Relaxed crystal structures

TlCuPS3 (P21/c), relaxed in r2SCAN:
{"group": "P2_1/c", "cell": {"a": 7.416, "b": 8.807, "c": 11.019, "beta": 130.83}, "sites": [["Tl", "4e", 0.1958, 0.0225, 0.2601], ["Cu", "4e", 0.416, 0.1663, 0.7385], ["P", "4e", 0.4256, 0.6053, 0.4256], ["S", "4e", 0.1882, 0.5298, 0.1977], ["S", "4e", 0.2796, 0.7234, 0.5028], ["S", "4e", 0.286, 0.2199, 0.0166]]}

Sr2P2S6 (P21/c), relaxed in r2SCAN:
{"group": "P2_1/c", "cell": {"a": 6.717, "b": 7.627, "c": 11.438, "beta": 124.25}, "sites": [["Sr", "4e", 0.2093, 0.1131, 0.2492], ["P", "4e", 0.1283, 0.6071, 0.0655], ["S", "4e", 0.0896, 0.2028, 0.9415], ["S", "4e", 0.2792, 0.688, 0.9634], ["S", "4e", 0.3599, 0.5038, 0.2586]]}

CsBaPS4 (Pnma), relaxed in r2SCAN:
{"group": "Pnma", "cell": {"a": 11.798, "b": 6.881, "c": 10.114}, "sites": [["Cs", "4c", 0.0709, 0.25, 0.1409], ["Ba", "4c", 0.1511, 0.25, 0.6], ["P", "4c", 0.3242, 0.25, 0.8845], ["S", "4c", 0.4122, 0.25, 0.0587], ["S", "4c", 0.429, 0.25, 0.7232], ["S", "8d", 0.2255, 0.007, 0.8726]]}

InPS4 (I-4), relaxed in r2SCAN:
{"group": "I-4", "cell": {"a": 5.766, "c": 9.006}, "sites": [["In", "2a", 0, 0, 0], ["P", "2c", 0, 0.5, 0.25], ["S", "8g", 0.1952, 0.2694, 0.3694]]}

NaErP2S6 (P-1), relaxed in r2SCAN:
{"group": "P-1", "cell": {"a": 6.894, "b": 7.101, "c": 9.158, "alpha": 86.96, "beta": 88.1, "gamma": 87.95}, "sites": [["Na", "2i", 0.0321, 0.1039, 0.2228], ["Er", "2i", 0.4752, 0.6189, 0.247], ["P", "2i", 0.1498, 0.5387, 0.5266], ["P", "2i", 0.4338, 0.8922, 0.9352], ["S", "2i", 0.1533, 0.5327, 0.7474], ["S", "2i", 0.1989, 0.7905, 0.4256], ["S", "2i", 0.2054, 0.7982, 0.0597], ["S", "2i", 0.3334, 0.336, 0.4472], ["S", "2i", 0.3571, 0.3187, 0.0618], ["S", "2i", 0.3708, 0.0219, 0.7417]]}

ThP2S6 (P42/m), relaxed in r2SCAN:
{"group": "P4_2/m", "cell": {"a": 7.016, "c": 9.936}, "sites": [["Th", "2e", 0, 0, 0.25], ["P", "4j", 0.0604, 0.3507, 0], ["S", "4j", 0.1744, 0.8227, 0], ["S", "8k", 0.2128, 0.3235, 0.17]]}

ZnIn2S4 (I-4), relaxed in r2SCAN:
{"group": "I-4", "cell": {"a": 5.501, "c": 11.201}, "sites": [["Zn", "2a", 0, 0, 0], ["In", "2b", 0, 0, 0.5], ["In", "2c", 0, 0.5, 0.25], ["S", "8g", 0.2541, 0.2252, 0.1272]]}

Ba2P2S6 (P21/c), relaxed in r2SCAN:
{"group": "P2_1/c", "cell": {"a": 6.79, "b": 7.768, "c": 11.978, "beta": 123.24}, "sites": [["Ba", "4e", 0.2056, 0.0984, 0.2473], ["P", "4e", 0.111, 0.611, 0.0618], ["S", "4e", 0.1231, 0.2098, 0.9575], ["S", "4e", 0.2837, 0.6936, 0.9778], ["S", "4e", 0.3173, 0.5212, 0.25]]}

TlSrPS4 (Pnma), relaxed in r2SCAN:
{"group": "Pnma", "cell": {"a": 12.642, "b": 6.634, "c": 8.735}, "sites": [["Tl", "4c", 0.1085, 0.25, 0.124], ["Sr", "4c", 0.1367, 0.25, 0.6089], ["P", "4c", 0.3508, 0.25, 0.8739], ["S", "4c", 0.432, 0.25, 0.0757], ["S", "4c", 0.4472, 0.25, 0.6874], ["S", "8d", 0.2527, 0.0042, 0.8634]]}

Ca2P2S6 (P21/c), relaxed in r2SCAN:
{"group": "P2_1/c", "cell": {"a": 6.567, "b": 7.315, "c": 11.128, "beta": 124.03}, "sites": [["Ca", "4e", 0.2129, 0.1193, 0.2522], ["P", "4e", 0.1354, 0.6085, 0.0659], ["S", "4e", 0.0794, 0.1939, 0.9323], ["S", "4e", 0.2749, 0.693, 0.953], ["S", "4e", 0.3833, 0.0069, 0.7589]]}

LiZnPS4 (I-4), relaxed in r2SCAN:
{"group": "I-4", "cell": {"a": 5.769, "c": 8.975}, "sites": [["Li", "2a", 0, 0, 0], ["Zn", "2b", 0, 0, 0.5], ["P", "2c", 0, 0.5, 0.25], ["S", "8g", 0.2095, 0.2767, 0.3658]]}

NaAlP2S6 (Fdd2), relaxed in r2SCAN:
{"group": "Fdd2", "cell": {"a": 8.174, "b": 11.027, "c": 20.846}, "sites": [["Na", "8a", 0, 0, 0], ["Al", "8a", 0, 0, 0.3358], ["P", "16b", 0.1103, 0.4409, 0.6755], ["S", "16b", 0.0042, 0.279, 0.8484], ["S", "16b", 0.0297, 0.2394, 0.5096], ["S", "16b", 0.0336, 0.2673, 0.6676]]}
